Relaxed structures: In0.4375Ga0.5625As/Al0.5625Ga0.4375As0.6875Sb0.3125 on In0.25Al0.75As(001)

Each layer is strained to the substrate's lattice, and an alloy is one quasirandom cell.

Bulk Al0.5625Ga0.4375As0.6875Sb0.3125, strained in its (001) plane (9 Al, 11 As, 7 Ga and 5 Sb atoms), relaxed in r2SCAN+rVV10:
32
Lattice="8.1614 0 0 0 8.1614 0 0 0 11.6829" pbc="T T T"
Al 4.064 0.006 0.748
Ga 4.082 4.064 0.762
Al 0.013 8.067 0.843
Al 0 4.167 0.86
As 2.072 0.007 2.194
As 2.074 4.075 2.191
As 6.088 4.084 2.189
As 6.089 8.16 2.192
Al 2.148 6.118 3.536
Al 2.05 2.045 3.603
Ga 6.11 2.061 3.622
Ga 6.013 6.104 3.576
As 0.017 2.076 5.015
As 4.066 2.056 5.029
Sb 0.008 6.103 5.037
As 4.059 6.103 5.029
Ga 4.081 8.149 6.383
Al 8.158 0.122 6.473
Ga 4.01 4.09 6.465
Ga 0.084 3.992 6.571
As 2.083 4.088 8.015
Sb 6.093 4.083 8.036
Sb 6.085 8.148 8.036
Sb 2.076 8.156 8.026
Al 2.16 2.145 9.5
Ga 5.999 2.038 9.597
Al 2.05 6.021 9.573
Al 6.12 6.112 9.687
Sb 0.011 2.049 11.017
As 4.051 2.05 11.043
As 0.028 6.103 11.04
As 4.059 6.103 11.041

A superlattice of the two layers (14 Al, 42 As, 24 Ga, 10 In and 6 Sb atoms), relaxed in r2SCAN:
96
Lattice="8.1614 0 0 0 8.1614 0 0 0 35.2512" pbc="T T T"
Ga 4.102 0 0.715
Ga 4.104 4.077 0.665
In 8.133 0.067 0.77
In 8.128 4.005 0.758
As 2.162 4.137 2.156
As 5.987 4.054 2.246
As 2.144 8.097 2.201
As 6.009 0.024 2.286
Ga 2.093 6.097 3.625
Ga 6.068 6.101 3.636
In 2.104 2.056 3.722
Ga 6.036 2.058 3.697
As 8.16 6.035 4.97
As 8.041 2.132 5.105
As 4.082 6.117 5.107
As 4.188 2.036 5.279
Ga 8.115 4.124 6.538
Ga 4.107 4.125 6.572
Ga 4.117 8.11 6.58
In 8.121 8.123 6.563
As 2.038 4.088 7.895
As 6.102 4.189 8.015
As 2.145 8.16 7.993
As 6.011 8.054 8.114
In 2.113 2.071 9.566
In 6.063 2.067 9.573
In 2.1 6.095 9.567
Ga 6.061 6.095 9.568
As 8.056 6.115 10.949
As 0.009 2.044 11.075
As 4.188 6.096 11.177
As 4.088 2.06 11.3
In 8.125 4.125 12.614
Ga 4.122 8.122 12.63
In 8.124 8.115 12.602
Ga 4.121 4.117 12.67
As 2.122 4.201 14.081
As 2.129 8.039 14.056
As 6.044 4.089 14.199
As 6.036 8.155 14.179
In 2.053 2.032 15.53
Ga 6.091 2.038 15.577
Ga 2.081 6.127 15.585
Ga 6.089 6.126 15.595
As 8.068 2.033 17.036
As 0.002 6.129 16.974
As 4.086 6.13 17.041
As 4.16 2.029 17.061
Al 4.107 0.01 18.444
Ga 4.1 4.07 18.411
Al 8.147 4.092 18.392
Al 8.136 8.15 18.421
As 2.042 0.03 19.792
As 2.044 4.059 19.778
As 6.119 4.083 19.818
As 6.12 0.004 19.87
Al 2.119 6.119 21.128
Al 2.047 2.05 21.232
Ga 6.049 6.095 21.227
Ga 6.119 2.074 21.277
As 4.048 6.103 22.632
As 0.028 2.084 22.671
As 4.062 2.059 22.672
Sb 0.028 6.105 22.7
Ga 4.078 8.141 24.028
Al 0.003 0.13 24.129
Ga 4.012 4.102 24.107
Ga 0.097 3.994 24.233
As 2.091 4.092 25.677
Sb 6.098 4.087 25.693
Sb 6.087 8.145 25.694
Sb 2.077 8.156 25.689
Al 2.155 2.149 27.163
Al 2.046 6.019 27.243
Ga 6 2.04 27.264
Al 6.129 6.11 27.359
Sb 0.015 2.055 28.707
As 4.044 2.055 28.701
As 0.033 6.095 28.736
As 4.057 6.097 28.701
Al 4.053 0.007 30.079
Ga 4.079 4.062 30.12
Al 0.027 8.066 30.222
Al 0.006 4.166 30.264
As 6.062 0.001 31.516
As 2.103 0.002 31.578
As 2.102 4.077 31.598
As 6.062 4.079 31.574
Ga 5.956 6.135 32.925
Al 2.082 2.033 33.013
Ga 6.074 2.025 32.991
Al 2.207 6.126 32.958
As 8.156 2.031 34.316
Sb 8.138 6.122 34.298
As 4.084 2.025 34.5
As 4.098 6.134 34.521
